Relaxed crystal structures

K2Pb3I8 (C2/m), relaxed in r2SCAN+rVV10:
{"group": "C2/m", "cell": {"a": 17.211, "b": 9.186, "c": 7.991, "beta": 107.46}, "sites": [["K", "4i", 0.2563, 0, 0.8348], ["Pb", "2a", 0, 0, 0], ["Pb", "4h", 0, 0.2587, 0.5], ["I", "4i", 0.1155, 0, 0.4032], ["I", "4i", 0.3818, 0, 0.564], ["I", "8j", 0.1122, 0.2457, 0.9032]]}
